Relaxed structures from a DFT study of the reaction O-H* + GaMe3 → O-GaMe2* + CH4 (first ligand exchange) on Si(100)-(2×1), with one OH and one H on each dimer, and every OH on the same side of the row

They can include metastable forms and reference structures, such as a clean host or a free molecule. Learned potentials proposed many of the starting structures, and made any amorphous part.

A slab (C3GaH33O4Si56), relaxed in r2SCAN+rVV10 with the first 32 atoms held:
97
Lattice="10.8715 0 0 0 10.8715 0 0 0 27.5" pbc="T T F"
H 0.806 0.806 6.005
H 6.239 0.804 6
H 1.912 1.912 6.005
H 7.35 1.914 6
H 3.524 3.524 6.005
H 8.957 3.522 6
H 4.63 4.63 6.005
H 10.068 4.632 6
H 0.804 6.239 6
H 6.242 6.242 6.005
H 7.348 7.348 6.005
H 1.914 7.35 6
H 3.522 8.957 6
H 8.959 8.959 6.005
H 4.632 10.068 6
H 10.066 10.066 6.005
Si 0 0 6.928
Si 5.436 0 6.928
Si 2.718 2.718 6.928
Si 8.154 2.718 6.928
Si 0 5.436 6.928
Si 5.436 5.436 6.928
Si 2.718 8.154 6.928
Si 8.154 8.154 6.928
Si 4.077 1.359 8.287
Si 9.513 1.359 8.287
Si 1.359 4.077 8.287
Si 6.795 4.077 8.287
Si 4.077 6.795 8.287
Si 9.513 6.795 8.287
Si 1.359 9.513 8.287
Si 6.795 9.513 8.287
Si 8.128 0.02 9.643
Si 5.449 2.69 9.644
Si 10.85 2.744 9.643
Si 8.178 5.425 9.644
Si 2.693 5.456 9.644
Si 0.016 8.124 9.643
Si 5.415 8.179 9.645
Si 2.751 10.853 9.641
Si 1.376 1.371 10.913
Si 4.062 4.065 10.924
Si 6.802 6.81 10.929
Si 9.496 9.496 10.92
Si 6.783 1.349 11.079
Si 9.518 4.09 11.075
Si 1.354 6.789 11.081
Si 4.087 9.521 11.084
Si 5.458 5.408 12.208
Si 0.04 10.833 12.184
Si 2.708 2.72 12.279
Si 8.14 8.167 12.29
Si 8.148 2.722 12.441
Si 0.002 5.435 12.498
Si 2.725 8.15 12.458
Si 5.44 10.867 12.512
Si 9.605 1.271 13.598
Si 6.732 4.136 13.716
Si 4.157 6.699 13.655
Si 9.442 6.865 13.748
Si 1.304 9.574 13.714
Si 4.009 1.432 13.754
Si 1.413 4.011 13.79
Si 6.846 9.445 13.823
Si 2.21 0.494 14.945
Si 0.455 2.158 14.918
Si 4.939 3.236 14.945
Si 7.653 5.917 14.947
Si 10.388 8.661 14.942
Si 8.719 10.41 14.904
Si 3.238 4.962 14.954
Si 5.893 7.584 14.965
H 5.329 2.899 16.345
H 8.012 5.514 16.339
H 10.767 8.328 16.346
H 2.536 0.121 16.353
O 8.445 0.204 16.442
O 10.604 2.36 16.421
H 5.403 10.728 16.447
O 2.824 5.462 16.48
O 5.216 7.799 16.466
H 9.047 0.936 16.665
H 3.396 6.15 16.843
H 0.244 2.776 17.121
H 8.05 8.103 17.088
H 5.745 8.287 17.112
C 5.505 10.831 17.533
H 5.262 0.993 17.787
H 4.739 10.195 17.985
C 7.927 8.493 18.105
Ga 7.336 10.393 18.154
H 7.249 7.812 18.628
H 8.902 8.403 18.59
H 8.092 1.781 19.13
C 8.232 0.735 19.417
H 9.304 0.532 19.474
H 7.827 0.624 20.425

A slab (C3GaH33O4Si56), relaxed in r2SCAN+rVV10 with the first 32 atoms held:
97
Lattice="10.8715 0 0 0 10.8715 0 0 0 27.5" pbc="T T F"
H 0.806 0.806 6.005
H 6.239 0.804 6
H 1.912 1.912 6.005
H 7.35 1.914 6
H 3.524 3.524 6.005
H 8.957 3.522 6
H 4.63 4.63 6.005
H 10.068 4.632 6
H 0.804 6.239 6
H 6.242 6.242 6.005
H 7.348 7.348 6.005
H 1.914 7.35 6
H 3.522 8.957 6
H 8.959 8.959 6.005
H 4.632 10.068 6
H 10.066 10.066 6.005
Si 0 0 6.928
Si 5.436 0 6.928
Si 2.718 2.718 6.928
Si 8.154 2.718 6.928
Si 0 5.436 6.928
Si 5.436 5.436 6.928
Si 2.718 8.154 6.928
Si 8.154 8.154 6.928
Si 4.077 1.359 8.287
Si 9.513 1.359 8.287
Si 1.359 4.077 8.287
Si 6.795 4.077 8.287
Si 4.077 6.795 8.287
Si 9.513 6.795 8.287
Si 1.359 9.513 8.287
Si 6.795 9.513 8.287
Si 8.128 0.02 9.643
Si 5.449 2.69 9.644
Si 10.851 2.744 9.643
Si 8.178 5.425 9.644
Si 2.693 5.456 9.644
Si 0.016 8.124 9.643
Si 5.415 8.179 9.645
Si 2.751 10.853 9.641
Si 1.376 1.371 10.913
Si 4.063 4.065 10.924
Si 6.802 6.81 10.929
Si 9.497 9.496 10.92
Si 6.783 1.349 11.078
Si 9.518 4.09 11.075
Si 1.354 6.79 11.081
Si 4.087 9.521 11.084
Si 5.458 5.408 12.208
Si 0.041 10.833 12.184
Si 2.709 2.72 12.279
Si 8.141 8.167 12.29
Si 8.148 2.722 12.44
Si 0.002 5.436 12.499
Si 2.725 8.151 12.458
Si 5.441 10.868 12.513
Si 9.606 1.271 13.598
Si 6.733 4.135 13.715
Si 4.157 6.699 13.655
Si 1.304 9.574 13.715
Si 4.009 1.432 13.755
Si 1.414 4.012 13.789
Si 9.443 6.865 13.75
Si 6.846 9.446 13.823
Si 2.209 0.494 14.946
Si 0.455 2.159 14.917
Si 4.939 3.236 14.946
Si 7.652 5.916 14.947
Si 10.389 8.662 14.945
Si 8.719 10.411 14.904
Si 3.238 4.961 14.954
Si 5.894 7.584 14.964
H 5.329 2.902 16.346
H 8.008 5.518 16.341
H 10.768 8.33 16.349
H 2.533 0.123 16.355
O 8.444 0.211 16.44
O 10.603 2.36 16.42
H 5.402 10.689 16.438
O 2.823 5.46 16.48
O 5.221 7.796 16.467
H 9.046 0.944 16.66
H 3.395 6.146 16.846
H 0.241 2.782 17.118
H 8.019 8.1 17.086
H 5.741 8.295 17.111
C 5.506 10.818 17.521
H 5.262 0.986 17.751
H 4.74 10.193 17.991
C 7.947 8.506 18.101
Ga 7.339 10.398 18.149
H 8.948 8.434 18.534
H 7.304 7.827 18.67
H 8.081 1.796 19.109
C 8.211 0.754 19.415
H 9.281 0.55 19.501
H 7.781 0.659 20.415

A slab (C3GaH33O4Si56), relaxed in r2SCAN+rVV10 with the first 32 atoms held:
97
Lattice="10.8715 0 0 0 10.8715 0 0 0 27.5" pbc="T T F"
H 0.806 0.806 6.005
H 6.239 0.804 6
H 1.912 1.912 6.005
H 7.35 1.914 6
H 3.524 3.524 6.005
H 8.957 3.522 6
H 4.63 4.63 6.005
H 10.068 4.632 6
H 0.804 6.239 6
H 6.242 6.242 6.005
H 7.348 7.348 6.005
H 1.914 7.35 6
H 3.522 8.957 6
H 8.959 8.959 6.005
H 4.632 10.068 6
H 10.066 10.066 6.005
Si 0 0 6.928
Si 5.436 0 6.928
Si 2.718 2.718 6.928
Si 8.154 2.718 6.928
Si 0 5.436 6.928
Si 5.436 5.436 6.928
Si 2.718 8.154 6.928
Si 8.154 8.154 6.928
Si 4.077 1.359 8.287
Si 9.513 1.359 8.287
Si 1.359 4.077 8.287
Si 6.795 4.077 8.287
Si 4.077 6.795 8.287
Si 9.513 6.795 8.287
Si 1.359 9.513 8.287
Si 6.795 9.513 8.287
Si 8.133 0.025 9.646
Si 5.471 2.699 9.641
Si 10.847 2.739 9.644
Si 8.169 5.406 9.642
Si 2.696 5.46 9.642
Si 0.024 8.146 9.646
Si 5.411 8.175 9.643
Si 2.731 10.843 9.642
Si 1.34 1.342 10.923
Si 4.095 4.087 10.91
Si 6.784 6.783 10.918
Si 9.521 9.532 10.934
Si 6.807 1.367 11.086
Si 9.5 4.065 11.08
Si 1.364 6.807 11.075
Si 4.069 9.51 11.078
Si 2.765 2.673 12.183
Si 8.182 8.119 12.206
Si 10.849 0.026 12.301
Si 5.425 5.443 12.269
Si 10.867 5.438 12.442
Si 8.162 2.712 12.518
Si 2.718 8.156 12.494
Si 5.441 10.869 12.456
Si 1.456 3.981 13.588
Si 6.875 9.411 13.639
Si 4.021 1.417 13.724
Si 6.722 4.153 13.741
Si 9.452 6.849 13.725
Si 1.285 9.586 13.742
Si 4.136 6.737 13.782
Si 9.563 1.303 13.856
Si 0.582 2.267 14.934
Si 4.929 3.218 14.943
Si 3.174 4.887 14.903
Si 7.653 5.946 14.948
Si 10.37 8.641 14.946
Si 2.232 0.497 14.95
Si 5.96 7.682 14.953
Si 8.597 10.292 14.964
H 2.609 0.126 16.343
H 8.032 5.58 16.346
H 10.729 8.259 16.346
H 5.276 2.855 16.35
O 2.428 5.119 16.39
O 0.4 2.992 16.461
H 0.906 3.825 16.517
O 5.555 8.2 16.473
O 7.894 10.446 16.462
H 6.129 8.898 16.815
H 2.945 5.474 17.12
H 8.473 10.755 17.177
H 10.451 0.212 17.456
H 3.008 2.445 17.861
H 9.151 1.305 18.06
C 10.117 0.844 18.287
Ga 0.534 2.326 18.547
H 2.713 0.898 18.651
C 2.47 1.961 18.682
H 9.739 4.265 18.874
H 0.523 4.855 19.068
H 10.007 0.208 19.168
C 10.721 4.02 19.282
H 2.868 2.373 19.613
H 10.622 3.962 20.369

A slab (C3GaH33O4Si56), relaxed in r2SCAN+rVV10 with the first 32 atoms held:
97
Lattice="10.8715 0 0 0 10.8715 0 0 0 27.5" pbc="T T F"
H 0.806 0.806 6.006
H 6.239 0.804 6
H 1.912 1.912 6.006
H 7.35 1.914 6
H 3.524 3.524 6.006
H 8.957 3.522 6
H 4.63 4.63 6.006
H 10.068 4.632 6
H 0.804 6.239 6
H 6.242 6.242 6.006
H 7.348 7.348 6.006
H 1.914 7.35 6
H 3.522 8.957 6
H 8.959 8.959 6.006
H 4.632 10.068 6
H 10.066 10.066 6.006
Si 0 0 6.928
Si 5.436 0 6.928
Si 2.718 2.718 6.928
Si 8.154 2.718 6.928
Si 0 5.436 6.928
Si 5.436 5.436 6.928
Si 2.718 8.154 6.928
Si 8.154 8.154 6.928
Si 4.077 1.359 8.287
Si 9.513 1.359 8.287
Si 1.359 4.077 8.287
Si 6.795 4.077 8.287
Si 4.077 6.795 8.287
Si 9.513 6.795 8.287
Si 1.359 9.513 8.287
Si 6.795 9.513 8.287
Si 8.133 0.026 9.645
Si 5.468 2.7 9.641
Si 10.846 2.738 9.644
Si 8.167 5.408 9.644
Si 2.697 5.462 9.643
Si 0.024 8.144 9.644
Si 5.411 8.175 9.644
Si 2.734 10.842 9.643
Si 1.343 1.342 10.92
Si 4.094 4.089 10.913
Si 6.78 6.783 10.924
Si 9.52 9.528 10.929
Si 6.805 1.368 11.084
Si 9.501 4.067 11.079
Si 1.365 6.808 11.075
Si 4.072 9.508 11.081
Si 2.758 2.68 12.184
Si 8.176 8.127 12.208
Si 10.858 0.014 12.29
Si 5.427 5.438 12.279
Si 10.866 5.44 12.44
Si 8.158 2.714 12.512
Si 2.72 8.154 12.499
Si 5.443 10.869 12.458
Si 1.452 3.989 13.598
Si 4.022 1.421 13.714
Si 9.451 6.854 13.714
Si 6.875 9.417 13.654
Si 1.289 9.583 13.749
Si 9.563 1.292 13.823
Si 6.727 4.15 13.755
Si 4.132 6.73 13.789
Si 2.235 0.508 14.944
Si 0.565 2.256 14.903
Si 4.928 3.212 14.945
Si 3.173 4.876 14.918
Si 7.657 5.955 14.945
Si 10.37 8.634 14.946
Si 5.956 7.68 14.953
Si 8.612 10.301 14.964
H 2.614 0.177 16.348
H 8.047 5.621 16.345
H 10.726 8.234 16.34
H 5.252 2.841 16.354
O 0.29 2.927 16.439
O 2.451 5.077 16.42
H 8.106 2.509 16.458
O 5.543 8.179 16.48
O 7.94 10.511 16.468
H 0.893 3.659 16.66
H 6.114 8.867 16.843
H 8.467 0.124 17.116
H 2.964 5.49 17.121
H 10.729 10.81 17.098
C 8.226 2.667 17.535
H 7.994 3.714 17.739
H 7.463 2.061 18.031
C 10.662 0.351 18.111
Ga 10.061 2.246 18.153
H 0.791 0.275 18.542
H 10.016 10.551 18.686
H 10.798 4.516 19.115
C 0.074 3.474 19.411
H 1.148 3.28 19.473
H 10.539 3.368 20.419

A slab (C2GaH29O4Si56), relaxed in r2SCAN+rVV10 with the first 32 atoms held:
92
Lattice="10.8715 0 0 0 10.8715 0 0 0 27.5" pbc="T T F"
H 0.806 0.806 6.005
H 6.239 0.804 6
H 1.912 1.912 6.005
H 7.35 1.914 6
H 3.524 3.524 6.005
H 8.957 3.522 6
H 4.63 4.63 6.005
H 10.068 4.632 6
H 0.804 6.239 6
H 6.242 6.242 6.005
H 7.348 7.348 6.005
H 1.914 7.35 6
H 3.522 8.957 6
H 8.959 8.959 6.005
H 4.632 10.068 6
H 10.066 10.066 6.005
Si 0 0 6.928
Si 5.436 0 6.928
Si 2.718 2.718 6.928
Si 8.154 2.718 6.928
Si 0 5.436 6.928
Si 5.436 5.436 6.928
Si 2.718 8.154 6.928
Si 8.154 8.154 6.928
Si 4.077 1.359 8.287
Si 9.513 1.359 8.287
Si 1.359 4.077 8.287
Si 6.795 4.077 8.287
Si 4.077 6.795 8.287
Si 9.513 6.795 8.287
Si 1.359 9.513 8.287
Si 6.795 9.513 8.287
Si 8.133 0.022 9.646
Si 5.467 2.695 9.64
Si 10.847 2.741 9.643
Si 8.169 5.413 9.644
Si 2.695 5.46 9.642
Si 0.019 8.141 9.646
Si 5.413 8.176 9.644
Si 2.738 10.843 9.64
Si 1.35 1.346 10.913
Si 4.086 4.079 10.91
Si 6.789 6.795 10.928
Si 9.515 9.523 10.936
Si 6.803 1.361 11.084
Si 9.504 4.074 11.078
Si 1.359 6.803 11.074
Si 4.076 9.51 11.08
Si 2.748 2.684 12.198
Si 8.169 8.136 12.242
Si 10.869 0.013 12.27
Si 5.431 5.431 12.254
Si 8.165 2.71 12.495
Si 10.87 5.438 12.456
Si 2.713 8.156 12.484
Si 5.444 10.865 12.47
Si 1.424 3.962 13.629
Si 4.009 1.41 13.72
Si 6.729 4.145 13.729
Si 4.135 6.726 13.749
Si 9.454 6.854 13.74
Si 6.867 9.428 13.708
Si 1.294 9.59 13.737
Si 9.598 1.31 13.785
Si 2.216 0.511 14.949
Si 4.933 3.207 14.926
Si 3.185 4.875 14.867
Si 7.65 5.936 14.946
Si 10.371 8.661 14.942
Si 8.639 10.357 14.947
Si 0.534 2.268 15.008
Si 5.938 7.65 14.955
H 2.62 0.124 16.336
H 5.272 2.866 16.341
H 10.734 8.307 16.348
O 2.535 5.171 16.424
H 8.001 5.567 16.351
O 0.23 2.837 16.487
O 5.441 8.061 16.49
O 8.072 10.685 16.482
H 5.992 8.708 16.942
H 8.622 0.39 17.021
H 3.044 5.768 16.985
H 10.469 5.902 17.227
Ga 1.12 3.947 17.683
H 3.11 2.389 17.908
C 10.829 5.436 18.146
C 2.501 2.944 18.624
H 9.96 5.083 18.705
H 0.464 6.194 18.745
H 3.158 3.59 19.208
H 2.045 2.221 19.303

A slab (C2GaH29O4Si56), relaxed in r2SCAN+rVV10 with the first 32 atoms held:
92
Lattice="10.8715 0 0 0 10.8715 0 0 0 27.5" pbc="T T F"
H 0.806 0.806 6.005
H 6.239 0.804 6
H 1.912 1.912 6.005
H 7.35 1.914 6
H 3.524 3.524 6.005
H 8.957 3.522 6
H 4.63 4.63 6.005
H 10.068 4.632 6
H 0.804 6.239 6
H 6.242 6.242 6.005
H 7.348 7.348 6.005
H 1.914 7.35 6
H 3.522 8.957 6
H 8.959 8.959 6.005
H 4.632 10.068 6
H 10.066 10.066 6.005
Si 0 0 6.928
Si 5.436 0 6.928
Si 2.718 2.718 6.928
Si 8.154 2.718 6.928
Si 0 5.436 6.928
Si 5.436 5.436 6.928
Si 2.718 8.154 6.928
Si 8.154 8.154 6.928
Si 4.077 1.359 8.287
Si 9.513 1.359 8.287
Si 1.359 4.077 8.287
Si 6.795 4.077 8.287
Si 4.077 6.795 8.287
Si 9.513 6.795 8.287
Si 1.359 9.513 8.287
Si 6.795 9.513 8.287
Si 8.133 0.022 9.646
Si 5.467 2.695 9.641
Si 10.847 2.741 9.643
Si 8.169 5.413 9.644
Si 2.695 5.46 9.642
Si 0.02 8.141 9.646
Si 5.413 8.176 9.644
Si 2.738 10.843 9.641
Si 1.35 1.346 10.914
Si 4.086 4.079 10.91
Si 6.789 6.794 10.928
Si 9.516 9.523 10.936
Si 6.802 1.361 11.084
Si 9.504 4.074 11.078
Si 1.359 6.803 11.074
Si 4.076 9.51 11.08
Si 2.748 2.684 12.199
Si 8.17 8.136 12.241
Si 10.869 0.013 12.272
Si 5.432 5.43 12.254
Si 8.165 2.71 12.495
Si 10.87 5.439 12.456
Si 2.714 8.156 12.485
Si 5.444 10.865 12.471
Si 1.425 3.964 13.629
Si 4.01 1.41 13.72
Si 6.73 4.145 13.73
Si 9.454 6.854 13.739
Si 6.869 9.427 13.707
Si 1.295 9.59 13.739
Si 9.598 1.31 13.786
Si 4.136 6.726 13.751
Si 4.934 3.207 14.927
Si 3.185 4.875 14.869
Si 7.652 5.936 14.947
Si 10.371 8.66 14.943
Si 8.639 10.357 14.947
Si 2.215 0.513 14.951
Si 0.533 2.27 15.009
Si 5.941 7.651 14.956
H 2.617 0.126 16.338
H 5.275 2.863 16.341
H 10.734 8.301 16.349
O 2.534 5.172 16.424
H 8.006 5.565 16.351
O 0.229 2.842 16.487
O 5.444 8.066 16.49
O 8.067 10.682 16.481
H 5.993 8.718 16.939
H 8.605 0.397 17.02
H 3.037 5.777 16.982
H 10.446 5.869 17.299
Ga 1.139 3.929 17.689
H 3.148 2.386 17.86
C 10.865 5.416 18.199
C 2.531 2.908 18.593
H 10.034 5.068 18.818
H 0.534 6.185 18.756
H 2.083 2.156 19.245
H 3.179 3.541 19.2

A slab (C2GaH29O4Si56), relaxed in r2SCAN+rVV10 with the first 32 atoms held:
92
Lattice="10.8715 0 0 0 10.8715 0 0 0 27.5" pbc="T T F"
H 0.806 0.806 6.005
H 6.239 0.804 6
H 1.912 1.912 6.005
H 7.35 1.914 6
H 3.524 3.524 6.005
H 8.957 3.522 6
H 4.63 4.63 6.005
H 10.068 4.632 6
H 0.804 6.239 6
H 6.242 6.242 6.005
H 7.348 7.348 6.005
H 1.914 7.35 6
H 3.522 8.957 6
H 8.959 8.959 6.005
H 4.632 10.068 6
H 10.066 10.066 6.005
Si 0 0 6.928
Si 5.436 0 6.928
Si 2.718 2.718 6.928
Si 8.154 2.718 6.928
Si 0 5.436 6.928
Si 5.436 5.436 6.928
Si 2.718 8.154 6.928
Si 8.154 8.154 6.928
Si 4.077 1.359 8.287
Si 9.513 1.359 8.287
Si 1.359 4.077 8.287
Si 6.795 4.077 8.287
Si 4.077 6.795 8.287
Si 9.513 6.795 8.287
Si 1.359 9.513 8.287
Si 6.795 9.513 8.287
Si 8.132 0.025 9.645
Si 5.463 2.703 9.644
Si 10.848 2.739 9.645
Si 8.173 5.403 9.642
Si 2.695 5.46 9.644
Si 0.028 8.138 9.641
Si 5.412 8.175 9.642
Si 2.729 10.848 9.644
Si 1.342 1.349 10.931
Si 4.082 4.084 10.923
Si 6.787 6.782 10.913
Si 9.527 9.526 10.919
Si 6.803 1.373 11.081
Si 9.508 4.067 11.084
Si 1.361 6.8 11.08
Si 4.069 9.509 11.073
Si 2.742 2.691 12.218
Si 8.189 8.118 12.193
Si 10.849 0.014 12.285
Si 5.431 5.443 12.265
Si 5.438 10.87 12.446
Si 8.168 2.709 12.511
Si 0.001 5.432 12.463
Si 2.716 8.157 12.489
Si 6.908 9.441 13.614
Si 4.018 1.411 13.725
Si 1.437 3.983 13.665
Si 6.728 4.153 13.737
Si 9.46 6.864 13.726
Si 1.281 9.582 13.737
Si 9.56 1.278 13.824
Si 4.128 6.73 13.776
Si 2.215 0.506 14.941
Si 4.941 3.208 14.937
Si 3.194 4.88 14.938
Si 7.662 5.949 14.946
Si 5.99 7.691 14.871
Si 0.519 2.245 14.969
Si 10.362 8.659 14.951
Si 8.589 10.326 15.018
H 2.602 0.13 16.338
H 5.29 2.854 16.347
H 10.759 8.249 16.333
H 8 5.601 16.357
O 0.155 2.772 16.497
O 2.578 5.139 16.474
O 5.682 8.285 16.46
O 7.981 10.582 16.485
H 4.819 8.706 16.552
H 0.711 3.493 16.812
H 3.211 5.346 17.166
H 5.03 0.302 17.486
Ga 7.006 9.594 17.714
H 8.668 7.668 17.753
C 5.517 10.689 18.336
C 8.079 8.182 18.514
H 4.772 10.117 18.892
H 5.885 0.61 18.99
H 7.451 7.447 19.019
H 8.773 8.603 19.244

A slab (C2GaH29O4Si56), relaxed in r2SCAN+rVV10 with the first 32 atoms held:
92
Lattice="10.8715 0 0 0 10.8715 0 0 0 27.5" pbc="T T F"
H 0.806 0.806 6.006
H 6.239 0.804 6
H 1.912 1.912 6.006
H 7.35 1.914 6
H 3.524 3.524 6.006
H 8.957 3.522 6
H 4.63 4.63 6.006
H 10.068 4.632 6
H 0.804 6.239 6
H 6.242 6.242 6.006
H 7.348 7.348 6.006
H 1.914 7.35 6
H 3.522 8.957 6
H 8.959 8.959 6.006
H 4.632 10.068 6
H 10.066 10.066 6.006
Si 0 0 6.928
Si 5.436 0 6.928
Si 2.718 2.718 6.928
Si 8.154 2.718 6.928
Si 0 5.436 6.928
Si 5.436 5.436 6.928
Si 2.718 8.154 6.928
Si 8.154 8.154 6.928
Si 4.077 1.359 8.287
Si 9.513 1.359 8.287
Si 1.359 4.077 8.287
Si 6.795 4.077 8.287
Si 4.077 6.795 8.287
Si 9.513 6.795 8.287
Si 1.359 9.513 8.287
Si 6.795 9.513 8.287
Si 8.133 0.022 9.647
Si 5.467 2.695 9.641
Si 10.847 2.741 9.643
Si 8.169 5.413 9.644
Si 2.695 5.46 9.642
Si 0.02 8.142 9.646
Si 5.413 8.176 9.644
Si 2.738 10.844 9.641
Si 1.35 1.347 10.913
Si 4.086 4.079 10.91
Si 6.789 6.794 10.928
Si 9.516 9.524 10.936
Si 6.803 1.362 11.084
Si 9.504 4.074 11.078
Si 1.359 6.803 11.074
Si 4.076 9.51 11.08
Si 2.748 2.684 12.199
Si 8.17 8.136 12.24
Si 10.869 0.014 12.271
Si 5.431 5.431 12.254
Si 8.165 2.71 12.495
Si 10.87 5.439 12.455
Si 2.714 8.156 12.484
Si 5.444 10.866 12.471
Si 1.424 3.964 13.628
Si 4.01 1.411 13.721
Si 6.729 4.145 13.729
Si 4.136 6.726 13.75
Si 9.454 6.854 13.738
Si 6.868 9.428 13.706
Si 1.295 9.59 13.737
Si 9.598 1.31 13.786
Si 4.933 3.209 14.927
Si 3.184 4.876 14.866
Si 7.652 5.936 14.946
Si 10.371 8.661 14.942
Si 8.639 10.356 14.947
Si 2.216 0.513 14.95
Si 0.534 2.27 15.008
Si 5.941 7.651 14.955
H 2.618 0.124 16.337
H 5.273 2.868 16.342
H 8.006 5.565 16.349
H 10.735 8.302 16.347
O 2.532 5.174 16.422
O 0.23 2.843 16.486
O 5.445 8.066 16.489
O 8.066 10.681 16.481
H 5.99 8.724 16.935
H 8.61 0.387 17.024
H 3.038 5.775 16.981
H 10.446 5.879 17.299
Ga 1.136 3.935 17.686
H 3.136 2.378 17.869
C 10.858 5.417 18.197
C 2.531 2.921 18.596
H 10.022 5.061 18.804
H 0.52 6.179 18.767
H 3.19 3.564 19.181
H 2.085 2.189 19.271

A slab (C2GaH29O4Si56), relaxed in r2SCAN+rVV10 with the first 32 atoms held:
92
Lattice="10.8715 0 0 0 10.8715 0 0 0 27.5" pbc="T T F"
H 0.806 0.806 6.006
H 6.239 0.804 6
H 1.912 1.912 6.006
H 7.35 1.914 6
H 3.524 3.524 6.006
H 8.957 3.522 6
H 4.63 4.63 6.006
H 10.068 4.632 6
H 0.804 6.239 6
H 6.242 6.242 6.006
H 7.348 7.348 6.006
H 1.914 7.35 6
H 3.522 8.957 6
H 8.959 8.959 6.006
H 4.632 10.068 6
H 10.066 10.066 6.006
Si 0 0 6.928
Si 5.436 0 6.928
Si 2.718 2.718 6.928
Si 8.154 2.718 6.928
Si 0 5.436 6.928
Si 5.436 5.436 6.928
Si 2.718 8.154 6.928
Si 8.154 8.154 6.928
Si 4.077 1.359 8.287
Si 9.513 1.359 8.287
Si 1.359 4.077 8.287
Si 6.795 4.077 8.287
Si 4.077 6.795 8.287
Si 9.513 6.795 8.287
Si 1.359 9.513 8.287
Si 6.795 9.513 8.287
Si 8.133 0.022 9.647
Si 5.467 2.696 9.641
Si 10.847 2.741 9.643
Si 8.169 5.413 9.645
Si 2.695 5.46 9.642
Si 0.02 8.142 9.646
Si 5.413 8.176 9.645
Si 2.738 10.843 9.641
Si 1.35 1.347 10.913
Si 4.086 4.079 10.911
Si 6.789 6.795 10.929
Si 9.516 9.524 10.937
Si 6.803 1.362 11.084
Si 9.504 4.075 11.078
Si 1.359 6.802 11.075
Si 4.076 9.51 11.081
Si 2.748 2.684 12.2
Si 8.17 8.136 12.242
Si 10.869 0.014 12.271
Si 5.431 5.432 12.255
Si 8.165 2.71 12.496
Si 10.869 5.439 12.457
Si 2.714 8.156 12.485
Si 5.444 10.866 12.471
Si 1.423 3.963 13.63
Si 4.01 1.41 13.721
Si 6.729 4.145 13.73
Si 9.453 6.853 13.741
Si 6.868 9.428 13.707
Si 1.294 9.589 13.738
Si 9.598 1.31 13.786
Si 4.135 6.727 13.752
Si 2.216 0.511 14.95
Si 4.932 3.208 14.928
Si 3.183 4.875 14.867
Si 7.65 5.935 14.948
Si 10.37 8.661 14.943
Si 8.639 10.357 14.948
Si 0.534 2.268 15.009
Si 5.94 7.652 14.957
H 2.62 0.122 16.337
H 5.27 2.866 16.343
H 10.733 8.306 16.35
O 2.532 5.171 16.423
H 8.002 5.562 16.351
O 0.232 2.834 16.49
O 5.447 8.071 16.49
O 8.068 10.683 16.483
H 5.99 8.733 16.932
H 8.622 0.377 17.029
H 3.047 5.758 16.989
H 10.439 5.881 17.231
Ga 1.119 3.947 17.684
H 3.068 2.337 17.931
C 10.827 5.435 18.148
C 2.504 2.956 18.63
H 9.977 5.088 18.738
H 0.474 6.208 18.717
H 3.202 3.618 19.145
H 2.057 2.295 19.375
